Relaxed structures from a DFT study of interstitial H in amorphous InGaZnO4

They can include metastable forms and reference structures, such as a clean host or a free molecule. Learned potentials proposed many of the starting structures, and made any amorphous part.

A periodic cell (24 Ga, 1 H, 24 In, 96 O and 24 Zn atoms, charge +1), relaxed in r2SCAN:
169
Lattice="12.9591 0 0 0 12.9591 0 0 0 12.9591" pbc="T T T"
O 7.571 0.468 0.165
O 10.433 0.628 0.247
Zn 1.276 10.189 0.232
O 3.369 5.744 0.295
In 5.404 6.161 0.405
Zn 11.411 9.838 0.377
In 10.237 2.661 0.58
In 12.117 6.924 0.843
Zn 8.813 8.259 0.959
O 0.469 0.947 1.119
O 7.58 6.758 1.054
Zn 11.864 12.726 1.108
O 2.853 9.67 1.185
O 9.511 4.479 1.284
O 10.666 8.353 1.339
O 12.707 10.981 1.284
O 6.678 2.597 1.568
In 2.506 4.307 1.572
In 4.386 11.063 1.605
O 3.526 12.947 1.628
O 6.117 9.597 1.741
O 8.959 11.414 1.698
Ga 7.113 0.857 1.924
O 4.013 2.976 2.032
Zn 1.672 12.67 2.091
O 0.876 7.002 2.178
O 0.626 3.966 2.42
O 5.718 5.428 2.361
Ga 7.369 10.842 2.366
O 6.197 12.298 2.49
O 10.96 2.521 2.588
Ga 5.622 3.577 2.704
In 2.334 8.337 2.651
Ga 3.682 1.376 2.835
O 11.5 6.017 2.853
Ga 7.55 6.342 2.884
O 8.507 0.983 3.125
In 12.896 2.037 3.059
O 4.207 7.647 3.114
O 11.735 12.58 3.149
Ga 0.37 5.592 3.242
O 8.846 7.849 3.172
Ga 12.61 10.936 3.22
Zn 9.857 12.503 3.215
In 10.205 4.343 3.277
O 1.458 11.228 3.335
Zn 10.815 7.876 3.421
O 1.94 1.3 3.481
O 2.849 5.21 3.554
H 8.387 8.615 3.597
O 4.229 10.724 3.825
O 8.303 4.972 3.857
Ga 4.562 5.977 3.914
In 5.514 9.054 3.9
O 11.943 9.393 3.925
O 7.453 9.983 3.988
O 5.063 1.371 4.087
O 6.516 7.12 4.256
O 5.403 4.161 4.497
Zn 5.079 12.388 4.468
O 1.964 8.872 4.649
Ga 2.429 10.813 4.922
In 8.049 1.042 5.084
O 12.932 1.725 5.143
O 0.488 5.538 5.066
O 9.419 12.073 5.16
O 10.868 4.03 5.328
Zn 7.207 4.518 5.349
Ga 1.753 1.16 5.428
O 3.06 12.625 5.378
O 11.103 7.184 5.476
In 2.358 4.744 5.605
Zn 8.067 10.737 5.614
O 6.705 12.429 5.722
O 4.019 6.242 5.767
In 12.861 8.926 5.764
In 4.866 2.563 5.943
O 2.754 2.707 5.872
Ga 11.786 5.496 5.898
Ga 7.109 7.685 5.947
O 0.587 10.932 5.892
O 7.078 2.652 6.027
O 5.696 8.851 6.112
Zn 11.45 2.316 6.199
In 3.043 8.094 6.346
O 8.523 8.835 6.404
O 9.575 1.461 6.572
O 3.273 10.191 6.639
O 6.983 5.99 6.712
Ga 10.147 7.952 6.863
Ga 9.933 12.565 6.867
O 1.116 7.884 7.102
O 11.302 9.331 7.224
O 1.368 0.358 7.255
Ga 0.142 11.877 7.35
O 4.742 1.012 7.443
Ga 5.227 5.938 7.499
In 3.337 12.181 7.455
Ga 6.292 12.791 7.494
O 4.775 4.123 7.572
Zn 8.107 2.397 7.709
O 2.037 5.04 7.694
O 12.129 5.486 7.69
O 11.519 12.732 7.681
O 8.687 11.645 7.912
O 12.405 2.442 8.112
O 4.215 7.447 8.06
In 5.207 9.462 8.112
O 9.56 6.847 8.18
O 5.268 11.495 8.186
Zn 8.553 9.754 8.402
O 7.153 0.942 8.639
Zn 8.033 5.702 8.607
In 0.816 6.533 8.612
Zn 1.317 1.702 8.658
Ga 3.271 4.145 8.689
Ga 12.15 4.077 8.835
O 8.33 3.823 8.884
O 6.991 8.993 9.127
Zn 11.837 9.537 9.082
O 0.124 11.024 9.056
Zn 11.591 0.986 9.27
O 2.914 2.476 9.319
O 6.144 6.076 9.251
O 2.703 12.334 9.415
In 4.844 1.527 9.565
Zn 8.507 12.909 9.602
O 9.83 1.38 9.806
O 12.287 7.708 9.767
O 9.911 9.291 9.846
O 4.071 9.441 9.912
O 10.788 4.375 10.062
O 0.433 4.646 10.113
In 10.325 7.032 10.143
Ga 9.37 3.13 10.222
O 3.827 5.111 10.21
In 4.043 7.378 10.199
Ga 1.092 12.027 10.258
O 0.314 0.805 10.42
O 2 7.031 10.364
Zn 5.849 4.592 10.457
Zn 7.021 7.633 10.476
O 8.452 6.386 10.735
O 5.935 2.733 10.764
O 5.017 12.93 10.822
In 3.843 11.231 10.885
O 8.184 11.793 11.157
Zn 0.547 7.731 11.335
Ga 9.071 10.124 11.258
Ga 12.029 4.799 11.571
In 2.188 5.098 11.555
O 5.46 7.619 11.812
O 1.845 11.321 11.753
O 8.796 3.211 11.961
Zn 6.39 12.433 11.961
O 10.771 6.154 12.144
In 0.641 1.939 12.252
O 11.905 3.126 12.33
O 6.54 4.799 12.325
O 8.023 9.042 12.298
O 10.352 10.97 12.269
O 0.381 5.861 12.447
Zn 6.818 2.792 12.49
O 2.079 3.31 12.62
In 8.618 5.372 12.599
O 5.176 10.946 12.559
Zn 6.097 9.258 12.714
O 0.002 8.735 12.767
Ga 9.146 12.325 12.928

A periodic cell (24 Ga, 1 H, 24 In, 96 O and 24 Zn atoms, charge +1), relaxed in HSE06:
169
Lattice="12.9591 0 0 0 12.9591 0 0 0 12.9591" pbc="T T T"
O 7.549 0.465 0.171
Zn 1.279 10.177 0.222
O 10.415 0.633 0.278
O 3.385 5.725 0.279
In 5.414 6.142 0.385
Zn 11.424 9.837 0.383
In 10.258 2.666 0.573
In 12.136 6.93 0.837
O 7.589 6.74 1.049
Zn 8.818 8.254 0.967
O 0.462 0.961 1.128
Zn 11.861 12.735 1.133
O 2.835 9.678 1.219
O 9.524 4.47 1.267
O 10.681 8.338 1.331
O 12.72 10.982 1.286
O 6.668 2.597 1.576
In 2.524 4.31 1.56
In 4.369 11.061 1.611
O 3.516 12.94 1.648
O 6.087 9.613 1.75
O 8.921 11.424 1.705
Ga 7.114 0.862 1.931
O 4.01 2.975 2.027
Zn 1.662 12.682 2.118
O 0.884 7.014 2.181
O 5.705 5.439 2.349
O 0.654 3.979 2.405
Ga 7.337 10.852 2.374
O 6.185 12.314 2.497
O 10.99 2.549 2.575
Ga 5.613 3.589 2.694
In 2.335 8.34 2.672
Ga 3.68 1.381 2.836
O 11.515 6.011 2.839
Ga 7.548 6.35 2.878
O 8.492 0.984 3.146
In 12.917 2.077 3.06
O 4.198 7.658 3.143
O 11.704 12.541 3.148
Ga 0.384 5.596 3.232
O 8.841 7.868 3.154
Ga 12.605 10.923 3.217
Zn 9.831 12.485 3.227
In 10.21 4.353 3.26
Zn 10.819 7.871 3.416
O 1.439 11.244 3.364
O 1.943 1.315 3.484
O 2.856 5.205 3.551
H 8.38 8.626 3.581
O 8.315 4.985 3.841
O 4.228 10.727 3.83
Ga 4.556 5.982 3.914
In 5.504 9.06 3.912
O 11.959 9.38 3.937
O 7.438 9.981 3.985
O 5.039 1.377 4.101
O 6.52 7.129 4.246
O 5.405 4.166 4.485
Zn 5.077 12.393 4.468
O 1.966 8.875 4.658
Ga 2.423 10.813 4.932
In 8.043 1.038 5.096
O 12.941 1.729 5.129
O 0.495 5.517 5.051
O 9.408 12.064 5.172
O 10.877 4.031 5.306
Zn 7.208 4.519 5.327
Ga 1.759 1.17 5.429
O 3.05 12.624 5.391
O 11.094 7.163 5.474
In 2.365 4.754 5.603
Zn 8.068 10.724 5.61
O 6.704 12.445 5.73
O 4.008 6.254 5.766
In 12.868 8.937 5.776
In 4.864 2.57 5.943
O 2.76 2.723 5.863
Ga 11.797 5.488 5.885
Ga 7.111 7.686 5.937
O 0.594 10.923 5.923
O 7.072 2.652 6.019
O 5.706 8.852 6.115
Zn 11.453 2.315 6.186
In 3.041 8.098 6.356
O 8.531 8.819 6.404
O 9.57 1.453 6.561
O 3.267 10.185 6.64
O 6.983 5.995 6.698
Ga 10.152 7.932 6.859
Ga 9.929 12.563 6.869
O 1.118 7.87 7.092
O 11.308 9.303 7.227
O 1.371 0.366 7.258
Ga 0.144 11.892 7.357
O 4.735 1.027 7.458
Ga 5.241 5.942 7.5
In 3.333 12.171 7.453
Ga 6.269 12.807 7.491
O 4.766 4.137 7.559
Zn 8.096 2.389 7.707
O 2.038 5.047 7.688
O 12.137 5.476 7.677
O 11.523 12.748 7.66
O 8.723 11.624 7.926
O 12.41 2.449 8.119
O 4.234 7.449 8.062
In 5.222 9.461 8.114
O 5.258 11.487 8.144
O 9.565 6.858 8.2
Zn 8.566 9.736 8.414
O 7.168 0.922 8.627
Zn 8.052 5.683 8.596
In 0.811 6.531 8.602
Zn 1.319 1.706 8.663
Ga 3.272 4.157 8.68
Ga 12.156 4.083 8.836
O 8.36 3.809 8.879
O 6.99 8.992 9.13
Zn 11.834 9.538 9.08
O 0.102 11.049 9.066
O 6.169 6.054 9.239
Zn 11.6 0.987 9.264
O 2.916 2.492 9.313
O 2.7 12.319 9.405
In 4.811 1.521 9.581
Zn 8.52 12.893 9.596
O 9.842 1.366 9.82
O 12.278 7.702 9.754
O 9.91 9.293 9.88
O 4.085 9.443 9.905
O 10.803 4.349 10.067
O 0.434 4.663 10.109
Ga 9.386 3.115 10.222
O 3.822 5.127 10.2
In 10.319 7.053 10.158
In 4.024 7.392 10.192
O 1.997 7.032 10.35
Ga 1.095 12.031 10.26
O 0.329 0.808 10.441
Zn 5.835 4.583 10.457
Zn 7.005 7.605 10.457
O 5.91 2.722 10.762
O 8.464 6.397 10.759
O 5.017 12.904 10.795
In 3.836 11.222 10.879
O 8.186 11.795 11.17
Zn 0.526 7.708 11.321
Ga 9.066 10.13 11.286
In 2.191 5.1 11.549
Ga 12.035 4.802 11.566
O 1.854 11.3 11.735
O 5.445 7.608 11.804
O 8.807 3.208 11.957
Zn 6.379 12.414 11.958
O 10.79 6.158 12.129
In 0.644 1.946 12.268
O 11.92 3.132 12.332
O 6.551 4.791 12.316
O 8.016 9.063 12.329
O 10.339 10.972 12.3
O 0.389 5.862 12.444
Zn 6.827 2.784 12.48
O 2.076 3.317 12.607
In 8.624 5.36 12.595
O 5.149 10.941 12.562
Zn 6.086 9.256 12.718
O 0.005 8.73 12.753
Ga 9.133 12.333 12.943

A periodic cell (24 Ga, 24 In, 96 O and 24 Zn atoms), relaxed in r2SCAN:
168
Lattice="12.9591 0 0 0 12.9591 0 0 0 12.9591" pbc="T T T"
O 7.568 0.428 0.152
O 10.425 0.612 0.237
Zn 1.172 10.18 0.199
O 3.332 5.758 0.278
In 5.365 6.182 0.383
Zn 11.278 9.793 0.531
In 10.241 2.645 0.591
Zn 8.763 8.286 0.798
In 12.015 6.905 0.959
O 0.458 0.936 1.127
O 2.769 9.69 1.145
Zn 11.845 12.728 1.133
O 7.662 6.779 1.194
O 9.631 4.509 1.259
O 12.635 10.96 1.302
O 6.637 2.563 1.507
In 2.517 4.307 1.573
O 10.476 8.325 1.555
In 4.354 11.029 1.571
O 3.487 12.912 1.629
O 6.084 9.579 1.671
O 8.948 11.392 1.695
Ga 7.086 0.833 1.896
O 3.981 2.93 2.037
Zn 1.643 12.639 2.113
O 0.809 7.025 2.225
O 5.586 5.363 2.257
Ga 7.341 10.804 2.327
O 0.621 3.964 2.41
O 6.169 12.272 2.442
O 10.945 2.503 2.615
In 2.266 8.377 2.638
Ga 5.613 3.56 2.67
Ga 3.665 1.336 2.84
O 11.48 5.996 2.95
Ga 7.642 6.292 2.992
O 4.135 7.688 3.038
O 8.477 0.955 3.1
In 12.894 2.048 3.073
Ga 12.561 10.914 3.245
Zn 9.83 12.477 3.209
O 11.713 12.574 3.169
In 10.168 4.326 3.311
Ga 0.379 5.578 3.275
O 1.418 11.183 3.337
O 1.92 1.266 3.497
O 2.822 5.229 3.538
Zn 10.618 7.852 3.629
O 8.117 4.611 3.653
Ga 4.565 6.011 3.833
O 4.209 10.698 3.794
In 5.501 9.008 3.898
O 7.388 9.99 3.942
O 11.872 9.394 3.964
O 5.055 1.314 4.078
O 6.32 6.965 4.132
O 8.805 7.32 4.131
Zn 5.121 12.332 4.431
O 5.355 4.114 4.464
O 1.932 8.856 4.664
Ga 2.445 10.795 4.906
In 8.044 1.032 5.066
O 0.515 5.472 5.095
O 12.927 1.743 5.159
O 9.414 12.069 5.159
Zn 7.165 4.473 5.306
Ga 1.745 1.149 5.444
O 10.838 4.065 5.373
O 3.051 12.601 5.376
Zn 8.096 10.673 5.541
In 2.414 4.745 5.606
O 11.291 7.237 5.604
Ga 7.486 7.656 5.553
O 4.026 6.264 5.721
O 6.719 12.417 5.715
In 12.885 8.924 5.774
In 4.865 2.537 5.915
O 2.754 2.698 5.879
Ga 11.826 5.49 5.941
O 0.65 10.925 5.931
O 7.064 2.615 6.029
O 5.986 8.779 6.03
Zn 11.444 2.329 6.214
In 3.03 8.067 6.352
O 8.658 8.942 6.474
O 9.575 1.47 6.554
O 7.112 6.014 6.559
O 3.399 10.146 6.575
Ga 10.238 8.021 6.915
Ga 9.935 12.573 6.861
O 1.143 7.924 7.17
O 1.384 0.371 7.264
O 11.388 9.404 7.275
O 4.751 0.996 7.428
Ga 5.348 6.007 7.352
Ga 0.148 11.887 7.358
In 3.371 12.145 7.434
O 4.832 4.185 7.5
Ga 6.319 12.788 7.485
O 11.54 12.784 7.639
Zn 8.115 2.405 7.697
O 2.087 5.092 7.704
O 12.171 5.473 7.733
O 4.305 7.462 8.004
In 5.339 9.428 7.985
O 8.721 11.71 7.968
O 12.441 2.467 8.136
O 9.634 6.858 8.181
O 5.305 11.472 8.16
Zn 8.102 5.704 8.418
Zn 8.581 9.781 8.359
O 7.139 0.968 8.648
Zn 1.379 1.743 8.64
Ga 3.365 4.216 8.66
In 0.829 6.549 8.651
O 8.397 3.844 8.848
Ga 12.176 4.085 8.892
O 6.267 6.084 9.134
Zn 11.875 9.545 9.139
O 0.103 11.074 9.077
O 7.032 9.09 9.195
Zn 11.622 1.002 9.258
O 2.978 2.54 9.28
O 2.709 12.324 9.384
In 4.895 1.558 9.533
Zn 8.537 12.953 9.596
O 9.864 1.419 9.811
O 12.295 7.707 9.816
O 9.935 9.297 9.832
O 4.114 9.459 9.803
O 10.809 4.415 10.112
In 4.024 7.427 10.142
Ga 9.386 3.165 10.232
O 0.453 4.665 10.166
O 3.881 5.185 10.196
In 10.328 7.036 10.166
Ga 1.107 12.051 10.258
O 0.349 0.832 10.424
Zn 5.93 4.665 10.403
O 1.989 7.068 10.42
Zn 7.038 7.61 10.399
O 5.956 2.8 10.73
O 8.474 6.417 10.802
In 3.859 11.218 10.818
O 5.005 12.957 10.799
O 8.196 11.816 11.133
Ga 9.045 10.138 11.194
Zn 0.493 7.676 11.438
In 2.2 5.113 11.546
Ga 12.038 4.821 11.638
O 1.84 11.273 11.723
O 5.452 7.607 11.767
Zn 6.383 12.436 11.925
O 8.793 3.222 11.969
O 10.778 6.198 12.199
O 7.968 9.061 12.217
In 0.653 1.946 12.269
O 11.91 3.122 12.343
O 6.563 4.859 12.312
O 10.304 10.901 12.305
Zn 6.794 2.841 12.473
O 0.376 5.867 12.526
O 5.144 10.955 12.512
O 2.095 3.316 12.607
In 8.631 5.385 12.641
Zn 6.045 9.262 12.647
O 12.816 8.7 12.846
Ga 9.136 12.3 12.926

A periodic cell (24 Ga, 24 In, 96 O and 24 Zn atoms), relaxed in HSE06:
168
Lattice="12.9591 0 0 0 12.9591 0 0 0 12.9591" pbc="T T T"
O 7.546 0.432 0.155
Zn 1.181 10.17 0.194
O 10.406 0.615 0.264
O 3.338 5.738 0.258
In 5.362 6.154 0.356
Zn 11.301 9.799 0.519
In 10.262 2.647 0.58
Zn 8.775 8.275 0.793
In 12.034 6.916 0.946
O 0.451 0.947 1.135
O 9.632 4.488 1.247
O 7.686 6.764 1.198
O 2.755 9.694 1.182
Zn 11.842 12.736 1.155
O 12.651 10.963 1.303
O 6.625 2.568 1.514
O 10.498 8.323 1.535
In 2.531 4.311 1.562
In 4.337 11.027 1.577
O 3.475 12.902 1.642
O 6.056 9.597 1.679
O 8.909 11.401 1.699
Ga 7.086 0.844 1.901
O 3.971 2.924 2.025
Zn 1.633 12.646 2.137
O 5.557 5.373 2.237
O 0.814 7.037 2.227
Ga 7.307 10.82 2.331
O 0.647 3.976 2.401
O 6.154 12.293 2.444
O 10.979 2.523 2.598
Ga 5.591 3.574 2.652
In 2.265 8.38 2.664
Ga 3.661 1.336 2.838
O 11.491 5.992 2.927
Ga 7.667 6.32 2.998
O 8.462 0.959 3.121
In 12.918 2.082 3.072
O 4.122 7.707 3.084
Ga 12.554 10.904 3.241
Zn 9.801 12.46 3.218
O 11.68 12.538 3.166
In 10.186 4.326 3.292
Ga 0.387 5.584 3.261
O 1.398 11.198 3.367
O 1.922 1.277 3.499
O 2.836 5.226 3.534
Zn 10.633 7.851 3.622
O 8.159 4.653 3.659
Ga 4.568 6.02 3.829
O 4.204 10.705 3.801
In 5.49 9.019 3.918
O 7.355 10.014 3.946
O 11.882 9.389 3.981
O 5.026 1.316 4.09
O 6.324 6.97 4.119
O 8.802 7.368 4.125
O 5.363 4.112 4.447
Zn 5.129 12.336 4.427
O 1.924 8.86 4.675
Ga 2.436 10.796 4.918
In 8.039 1.028 5.078
O 12.936 1.744 5.144
O 0.526 5.459 5.077
O 9.408 12.057 5.172
Zn 7.166 4.468 5.281
Ga 1.752 1.158 5.447
O 10.861 4.063 5.351
O 3.034 12.599 5.395
Zn 8.122 10.646 5.535
In 2.424 4.755 5.597
O 11.291 7.221 5.606
Ga 7.481 7.657 5.551
O 4.02 6.274 5.721
O 6.717 12.443 5.721
In 12.886 8.933 5.789
In 4.865 2.54 5.909
O 2.762 2.713 5.866
Ga 11.845 5.483 5.93
O 7.059 2.616 6.022
O 5.991 8.776 6.033
O 0.659 10.912 5.971
Zn 11.448 2.323 6.201
In 3.027 8.069 6.357
O 9.568 1.46 6.543
O 7.111 6.015 6.546
O 8.664 8.923 6.484
O 3.394 10.136 6.573
Ga 10.242 7.997 6.916
Ga 9.933 12.57 6.865
O 1.145 7.91 7.161
O 1.385 0.381 7.27
O 11.389 9.373 7.282
O 4.742 1.011 7.442
Ga 5.355 6.011 7.351
Ga 0.152 11.904 7.368
In 3.366 12.134 7.432
O 4.826 4.198 7.488
Ga 6.293 12.804 7.48
O 11.545 12.802 7.618
Zn 8.104 2.394 7.697
O 2.088 5.096 7.694
O 12.182 5.463 7.722
O 4.317 7.464 8.007
In 5.346 9.425 7.988
O 8.76 11.691 7.985
O 12.443 2.473 8.149
O 5.295 11.463 8.117
O 9.637 6.857 8.202
Zn 8.113 5.682 8.39
Zn 8.59 9.767 8.371
O 7.148 0.95 8.638
Zn 1.378 1.75 8.647
Ga 3.366 4.224 8.648
In 0.827 6.546 8.64
O 8.422 3.832 8.84
Ga 12.179 4.091 8.894
O 6.289 6.066 9.124
Zn 11.866 9.547 9.141
O 0.073 11.099 9.09
O 7.028 9.081 9.189
Zn 11.627 1 9.256
O 2.982 2.551 9.274
O 2.702 12.295 9.373
In 4.87 1.551 9.547
Zn 8.544 12.94 9.592
O 9.872 1.409 9.819
O 12.286 7.699 9.807
O 4.127 9.457 9.804
O 9.93 9.297 9.863
O 10.821 4.397 10.116
In 4.01 7.435 10.137
Ga 9.4 3.154 10.229
O 0.453 4.679 10.162
O 3.875 5.194 10.185
In 10.322 7.051 10.18
Ga 1.107 12.052 10.261
O 0.362 0.831 10.447
Zn 5.92 4.655 10.398
O 1.989 7.064 10.401
Zn 7.03 7.592 10.386
O 5.936 2.789 10.727
O 8.489 6.449 10.85
In 3.849 11.207 10.816
O 5.001 12.932 10.774
O 8.194 11.82 11.147
Ga 9.04 10.146 11.219
Zn 0.481 7.653 11.421
In 2.2 5.109 11.536
Ga 12.045 4.82 11.635
O 1.846 11.255 11.708
O 5.437 7.597 11.765
Zn 6.369 12.419 11.926
O 8.803 3.22 11.961
O 10.8 6.195 12.194
O 7.96 9.087 12.245
In 0.656 1.948 12.283
O 11.924 3.123 12.343
O 6.573 4.852 12.303
O 10.293 10.91 12.327
Zn 6.807 2.831 12.463
O 0.385 5.866 12.52
O 5.118 10.949 12.515
O 2.088 3.32 12.595
In 8.636 5.372 12.645
Zn 6.034 9.258 12.655
O 12.827 8.697 12.828
Ga 9.12 12.309 12.938

A periodic cell (24 Ga, 1 H, 24 In, 96 O and 24 Zn atoms, charge +1), relaxed in r2SCAN:
169
Lattice="12.9591 0 0 0 12.9591 0 0 0 12.9591" pbc="T T T"
O 7.571 0.512 0.124
O 10.442 0.619 0.22
Zn 1.187 10.189 0.182
O 3.346 5.724 0.259
In 5.381 6.105 0.348
Zn 11.291 9.799 0.513
In 10.265 2.641 0.594
Zn 8.778 8.233 0.78
In 12.03 6.918 0.944
O 0.459 0.941 1.124
O 7.643 6.733 1.142
O 2.784 9.695 1.129
Zn 11.848 12.725 1.133
O 9.595 4.483 1.239
O 12.651 10.964 1.285
O 6.64 2.553 1.539
O 10.484 8.331 1.534
In 2.53 4.285 1.562
In 4.373 11.02 1.58
O 3.501 12.901 1.624
O 6.107 9.557 1.693
O 8.931 11.433 1.677
Ga 7.102 0.824 1.907
O 3.995 2.916 2.037
Zn 1.653 12.64 2.095
O 0.815 7.028 2.217
O 5.605 5.353 2.25
Ga 7.354 10.799 2.335
O 0.632 3.959 2.388
O 6.174 12.267 2.426
O 10.958 2.513 2.613
In 2.274 8.381 2.626
Ga 5.615 3.553 2.694
Ga 3.687 1.319 2.841
O 11.477 5.99 2.921
Ga 7.617 6.275 2.964
O 4.138 7.693 3.039
O 8.479 0.952 3.122
In 12.907 2.049 3.065
Ga 0.374 5.573 3.249
Ga 12.571 10.909 3.227
Zn 9.831 12.476 3.225
O 11.71 12.562 3.163
In 10.157 4.331 3.296
O 1.428 11.183 3.319
O 1.937 1.264 3.492
O 2.84 5.218 3.525
O 8.11 4.605 3.642
Zn 10.615 7.855 3.613
Ga 4.568 6.018 3.825
O 4.219 10.7 3.802
In 5.511 9.005 3.904
O 11.882 9.387 3.946
O 7.383 10.021 3.965
O 5.058 1.306 4.106
O 6.32 6.962 4.128
O 8.796 7.322 4.08
O 5.355 4.113 4.477
Zn 5.123 12.326 4.468
O 1.954 8.864 4.66
Ga 2.454 10.791 4.883
In 8.015 1.002 5.083
O 0.516 5.466 5.069
O 12.937 1.741 5.152
O 9.387 12.062 5.171
Zn 7.174 4.463 5.302
Ga 1.759 1.145 5.425
O 10.826 4.076 5.358
O 3.062 12.593 5.378
Ga 7.507 7.65 5.538
In 2.419 4.745 5.582
O 11.286 7.242 5.588
Zn 8.07 10.668 5.587
O 4.034 6.27 5.716
In 12.89 8.923 5.756
O 6.68 12.434 5.804
In 4.866 2.544 5.943
O 2.748 2.695 5.909
Ga 11.829 5.496 5.914
O 0.671 10.921 5.913
O 7.064 2.609 6.045
O 6.013 8.786 6.036
Zn 11.427 2.337 6.164
In 3.035 8.063 6.353
O 9.591 1.462 6.541
O 7.133 6.008 6.549
O 8.676 8.923 6.472
O 3.432 10.144 6.592
Ga 10.258 8.015 6.925
Ga 9.948 12.561 6.86
O 1.147 7.943 7.163
O 1.395 0.36 7.258
Ga 5.364 6.02 7.329
O 11.411 9.4 7.281
Ga 0.157 11.875 7.337
In 3.359 12.115 7.426
O 4.7 1.026 7.513
O 4.823 4.2 7.493
O 11.553 12.759 7.649
Ga 6.281 12.86 7.577
Zn 8.181 2.405 7.67
O 2.078 5.122 7.678
O 12.168 5.496 7.708
O 4.321 7.47 8.005
In 5.342 9.456 7.978
O 8.772 11.682 7.989
O 12.375 2.49 8.101
O 9.642 6.856 8.195
O 5.289 11.51 8.249
Zn 8.121 5.686 8.418
Zn 8.598 9.758 8.364
Zn 1.261 1.835 8.502
Ga 3.358 4.258 8.631
In 0.821 6.568 8.638
O 7.225 0.991 8.684
O 8.319 3.809 8.91
Ga 12.157 4.115 8.868
O 6.28 6.075 9.112
Zn 11.921 9.561 9.135
O 0.211 11.069 9.055
O 7.029 9.1 9.194
Zn 11.634 0.979 9.256
O 2.786 2.636 9.297
O 2.807 12.492 9.429
In 4.365 1.348 9.63
Zn 8.593 12.909 9.591
O 9.892 1.402 9.818
O 12.31 7.72 9.819
O 9.955 9.301 9.842
O 4.092 9.466 9.797
H 6.621 2.282 9.919
O 10.796 4.427 10.091
O 0.434 4.684 10.145
In 4.038 7.426 10.136
Ga 9.432 3.147 10.22
O 3.91 5.144 10.197
In 10.328 7.066 10.178
Ga 1.153 12.107 10.241
O 0.335 0.838 10.421
Zn 5.924 4.657 10.362
O 2.011 7.042 10.408
Zn 7.05 7.61 10.377
O 5.941 2.657 10.519
O 8.468 6.397 10.793
In 3.878 11.182 10.872
O 4.927 0.042 11.017
Ga 9.055 10.133 11.208
O 8.19 11.813 11.154
Zn 0.522 7.676 11.43
In 2.197 5.097 11.531
Ga 12.04 4.836 11.621
O 1.863 11.275 11.69
O 5.472 7.558 11.756
O 8.795 3.185 11.943
Zn 6.406 12.382 11.967
O 6.523 4.715 12.247
O 10.778 6.2 12.188
O 7.986 9.027 12.206
In 0.636 1.951 12.263
O 11.902 3.135 12.319
O 10.312 10.916 12.302
Zn 6.902 2.759 12.525
O 0.384 5.867 12.515
O 5.195 10.895 12.525
O 2.115 3.289 12.577
In 8.627 5.354 12.607
Zn 6.071 9.191 12.686
O 12.834 8.706 12.829
Ga 9.143 12.322 12.916
